Relaxed point defects in AgGa2AsSe2 (I-4m2)

Each is one defect in a periodic cell, named by the atoms that it adds and removes. Nearby atoms may have rearranged, and its site needn't be the most stable one. Unless it was free, the lattice is the bulk crystal's, which may come from another functional.

Ge in place of one As atom (Ag25As24Ga50GeSe50, charge -1), relaxed in r2SCAN+rVV10:
150
Lattice="-9.9085 -9.9085 -9.1178 -9.9085 9.9085 -9.1178 9.9085 -9.9085 -9.1178" pbc="T T T"
Ag -9.895 -9.877 -27.291
Ga -11.841 -7.932 -24.178
Ga -7.964 -7.931 -24.176
As -5.959 -11.882 -22.787
Ge -9.904 -7.921 -22.795
As -5.947 -7.928 -22.795
Ga -9.908 -9.859 -21.412
Ga -5.962 -9.895 -21.371
Ga -9.914 -5.981 -21.414
Ga -5.962 -5.958 -21.373
Se -3.97 -13.873 -19.968
Se -3.967 -9.912 -19.954
Se -3.968 -5.936 -19.956
Se -15.848 -1.988 -19.977
Se -11.89 -1.97 -19.978
Se -7.933 -1.97 -19.977
Se -3.975 -1.981 -19.974
Se -7.928 -9.953 -19.94
Se -11.906 -5.889 -19.948
Se -7.931 -5.888 -19.944
Ag -11.859 -7.915 -18.296
Ag -7.935 -7.915 -18.299
Ag 0.011 -15.863 -18.172
Ag -3.965 -11.893 -18.234
Ag -3.999 -7.918 -18.242
Ag -15.847 -3.956 -18.236
Ag -11.911 -3.924 -18.218
Ag -7.908 -3.917 -18.216
Ag -3.958 -3.949 -18.237
Ag -11.897 -0.009 -18.235
Ag -7.923 -0.01 -18.235
Ag -3.997 -0.01 -18.241
Se -2.025 -15.857 -16.531
Se -5.945 -11.899 -16.501
Se -1.985 -11.895 -16.514
Se -9.903 -7.931 -16.528
Se -5.98 -7.93 -16.518
Se -1.996 -7.933 -16.529
Se -13.881 -3.961 -16.492
Se -9.912 -3.965 -16.51
Se -5.938 -3.958 -16.498
Se -1.981 -3.972 -16.511
Se -17.779 -0.016 -16.521
Se -13.86 -0.003 -16.492
Se -9.912 -0.005 -16.51
Se -5.965 -0.001 -16.494
Se -2.022 -0.013 -16.526
Ga -1.969 -13.891 -15.101
Ga 1.969 -13.889 -15.099
Ga -9.906 -9.907 -15.097
Ga -5.948 -9.906 -15.089
Ga -1.982 -9.911 -15.097
Ga 1.985 -9.913 -15.097
Ga -9.909 -5.958 -15.096
Ga -5.951 -5.953 -15.089
Ga -1.985 -5.958 -15.095
Ga 1.986 -5.959 -15.097
Ga -13.88 -1.98 -15.065
Ga -9.912 -1.987 -15.084
Ga -5.94 -1.98 -15.07
Ga -1.964 -1.978 -15.092
Ga 1.968 -1.983 -15.088
Ga -13.872 1.978 -15.06
Ga -9.913 1.976 -15.084
Ga -5.959 1.979 -15.062
As -3.954 -13.887 -13.683
As -0.001 -13.873 -13.678
As 3.949 -13.887 -13.677
As -7.93 -9.906 -13.677
As -3.964 -9.909 -13.684
As 0.001 -9.902 -13.688
As 3.965 -9.911 -13.684
As -7.931 -5.95 -13.676
As -3.967 -5.951 -13.681
As 0.001 -5.963 -13.69
As 3.965 -5.953 -13.68
As -11.888 -5.949 -13.675
As -11.89 -1.983 -13.667
As -7.932 -1.986 -13.671
As -3.949 -1.968 -13.677
As 0 -1.983 -13.661
As -11.885 1.983 -13.665
As -7.945 1.981 -13.663
As -3.965 1.981 -13.693
Ga -3.96 -11.899 -12.286
Ga -0.001 -11.89 -12.293
Ga 3.955 -11.899 -12.282
Ga -11.888 -7.926 -12.255
Ga -7.938 -7.928 -12.255
Ga -3.968 -7.931 -12.269
Ga -0.006 -7.93 -12.27
Ga 3.958 -7.932 -12.269
Ga -11.887 -3.967 -12.263
Ga -7.933 -3.97 -12.263
Ga -3.959 -3.958 -12.283
Ga -0.001 -3.976 -12.291
Ga 3.961 -3.963 -12.278
Ga -11.892 0 -12.255
Ga -7.938 -0.004 -12.256
Ga -3.958 0.017 -12.261
Ga -3.963 3.949 -12.265
Ga -11.893 3.967 -12.254
Ga -7.939 3.966 -12.256
Se -5.938 -3.953 -10.855
Se -1.981 -3.981 -10.858
Se 1.977 -3.985 -10.859
Se -9.913 -7.923 -10.825
Se -5.944 -7.928 -10.842
Se -1.986 -7.931 -10.842
Se 1.974 -7.933 -10.845
Se 5.934 -7.93 -10.843
Se -9.91 -3.998 -10.835
Se -9.914 -0.014 -10.824
Se -5.951 0.003 -10.84
Se -1.991 -0.039 -10.829
Se -9.915 3.984 -10.823
Se -5.952 3.969 -10.841
Se -9.911 7.973 -10.836
Ag -5.904 -9.926 -9.133
Ag -5.895 -5.92 -9.138
Ag -1.992 -5.942 -9.119
Ag 1.982 -5.944 -9.117
Ag 5.903 -5.934 -9.127
Ag -9.901 -2.017 -9.111
Ag -5.929 -1.972 -9.114
Ag -1.99 -2.012 -9.11
Ag 1.996 -2.025 -9.106
Ag -9.903 1.988 -9.117
Ag -5.889 1.991 -9.114
Ag -9.901 6.001 -9.118
Se -3.952 -5.954 -7.375
Se -0.006 -5.953 -7.391
Se 3.942 -5.952 -7.376
Se -7.868 -5.949 -7.41
Se -7.918 -1.987 -7.397
Se -3.963 -1.994 -7.379
Se -0.002 -1.994 -7.391
Se -7.907 1.973 -7.41
Se -3.918 1.977 -7.399
Se -7.922 5.936 -7.394
Ga -3.972 -3.973 -5.954
Ga -0.005 -3.97 -5.965
Ga 3.964 -3.968 -5.957
Ga -3.956 -0.001 -5.969
Ga -3.96 3.952 -5.968
As -1.985 -3.963 -4.551
As 1.975 -3.963 -4.553
As -1.976 0.004 -4.558
Ga -1.981 -1.975 -3.146
Ga 1.974 -1.977 -3.148

Ge in place of one As atom (Ag25As24Ga50GeSe50, atomic moments summing to 0.7 μB), relaxed in r2SCAN+rVV10:
150
Lattice="-9.9085 -9.9085 -9.1178 -9.9085 9.9085 -9.1178 9.9085 -9.9085 -9.1178" pbc="T T T"
Ag -9.887 -9.899 -27.295
Ga -11.84 -7.928 -24.198
Ga -7.958 -7.918 -24.19
As -5.952 -11.88 -22.789
Ge -9.902 -7.919 -22.795
As -5.942 -7.925 -22.801
Ga -5.935 -13.868 -21.396
Ga -9.909 -9.857 -21.393
Ga -5.946 -9.894 -21.376
Ga -9.9 -5.975 -21.401
Ga -5.942 -5.951 -21.382
Se -3.961 -13.874 -19.966
Se -3.959 -9.912 -19.958
Se -3.957 -5.957 -19.961
Se -11.9 -5.894 -19.951
Se -15.851 -2.005 -19.968
Se -11.892 -1.967 -19.971
Se -7.926 -1.965 -19.97
Se -3.965 -2.004 -19.969
Se -7.917 -9.94 -19.939
Se -7.912 -5.893 -19.944
Ag -11.88 -7.906 -18.291
Ag -7.935 -7.909 -18.288
Ag 0.018 -15.864 -18.182
Ag -3.971 -11.897 -18.236
Ag -0.009 -11.916 -18.24
Ag -3.987 -7.933 -18.231
Ag -0.007 -7.933 -18.236
Ag -3.964 -3.984 -18.235
Ag -0.013 -3.95 -18.239
Ag -11.926 -3.924 -18.228
Ag -7.923 -3.917 -18.225
Ag -15.814 -0.034 -18.244
Ag -3.985 -0.033 -18.242
Se -2.014 -15.844 -16.534
Se -5.949 -11.889 -16.505
Se -1.988 -11.885 -16.513
Se -9.911 -7.93 -16.532
Se -5.972 -7.927 -16.517
Se -1.992 -7.931 -16.518
Se -13.895 -3.962 -16.502
Se -9.922 -3.967 -16.52
Se -5.945 -3.967 -16.506
Se -1.988 -3.976 -16.509
Se -17.783 -0.01 -16.52
Se -13.86 -0.003 -16.499
Se -9.909 -0.009 -16.52
Se -5.951 -0.007 -16.498
Se -2.011 -0.016 -16.53
Ga -5.942 -13.862 -15.074
Ga -1.969 -13.873 -15.096
Ga 1.974 -13.868 -15.088
Ga -9.905 -9.905 -15.097
Ga -5.949 -9.901 -15.085
Ga -1.983 -9.906 -15.09
Ga 1.983 -9.903 -15.092
Ga -9.907 -5.956 -15.098
Ga -5.949 -5.952 -15.086
Ga -1.985 -5.955 -15.089
Ga 1.982 -5.951 -15.093
Ga -13.876 -1.988 -15.071
Ga -9.909 -1.994 -15.09
Ga -5.942 -1.993 -15.074
Ga -1.97 -1.985 -15.091
Ga 1.971 -1.98 -15.082
Ga -13.864 1.982 -15.071
Ga -9.91 1.975 -15.096
Ga -5.951 1.98 -15.072
As -3.953 -13.879 -13.682
As 0 -13.867 -13.669
As 3.958 -13.876 -13.676
As -7.93 -9.904 -13.674
As -3.965 -9.904 -13.678
As 0 -9.895 -13.681
As 3.964 -9.904 -13.681
As -0.002 -5.955 -13.68
As -11.886 -5.949 -13.678
As -7.931 -5.949 -13.676
As -3.966 -5.949 -13.677
As 3.965 -5.945 -13.683
As -11.886 -1.983 -13.674
As -7.931 -1.984 -13.677
As -3.954 -1.971 -13.677
As -0.003 -1.973 -13.659
As -11.878 1.982 -13.672
As -7.94 1.98 -13.674
As -3.956 1.979 -13.697
Ga -3.968 -11.894 -12.281
Ga 0.002 -11.88 -12.282
Ga 3.968 -11.891 -12.279
Ga -11.887 -7.923 -12.256
Ga -7.937 -7.925 -12.255
Ga -3.974 -7.926 -12.264
Ga -0.006 -7.924 -12.259
Ga 3.963 -7.924 -12.271
Ga -11.881 -3.966 -12.268
Ga -7.932 -3.966 -12.268
Ga -3.972 -3.959 -12.28
Ga 0.001 -3.965 -12.282
Ga -11.888 0 -12.262
Ga -7.936 -0.002 -12.264
Ga -3.966 0.013 -12.263
Ga -11.884 3.966 -12.261
Ga -7.932 3.965 -12.261
Ga -3.96 3.952 -12.272
Se -1.986 -3.968 -10.855
Se 1.984 -3.97 -10.855
Se -9.911 -7.93 -10.822
Se -5.948 -7.939 -10.833
Se -1.99 -7.924 -10.834
Se 1.979 -7.925 -10.837
Se 5.936 -7.94 -10.839
Se -9.907 -3.991 -10.837
Se -5.947 -3.963 -10.849
Se -9.912 -0.011 -10.835
Se -5.957 -0.006 -10.844
Se -1.997 -0.029 -10.824
Se -5.949 3.949 -10.847
Se -9.909 3.962 -10.833
Se -9.91 7.948 -10.832
Ag -1.986 -9.908 -9.118
Ag 1.995 -9.904 -9.114
Ag -5.9 -5.94 -9.129
Ag -1.982 -5.93 -9.119
Ag 1.994 -5.932 -9.116
Ag 5.914 -5.946 -9.127
Ag -5.969 -1.983 -9.118
Ag -2.018 -2.003 -9.11
Ag 1.977 -2.012 -9.107
Ag -5.933 1.968 -9.113
Ag -5.967 5.92 -9.118
Se -7.875 -5.929 -7.409
Se -3.95 -5.946 -7.382
Se -0.001 -5.948 -7.399
Se 3.956 -5.943 -7.38
Se -7.941 -1.975 -7.391
Se -3.989 -1.984 -7.383
Se -0.016 -1.991 -7.395
Se -7.929 1.98 -7.403
Se -3.943 1.979 -7.403
Se -7.941 5.94 -7.389
Ga -3.965 -3.959 -5.955
Ga 0.001 -3.965 -5.964
Ga -3.957 0.006 -5.968
Ga -3.959 3.956 -5.971
As -1.979 -3.961 -4.553
As 1.982 -3.961 -4.553
As -1.975 0.007 -4.559
Ga -1.974 -1.973 -3.149
Ga 1.976 -1.976 -3.145
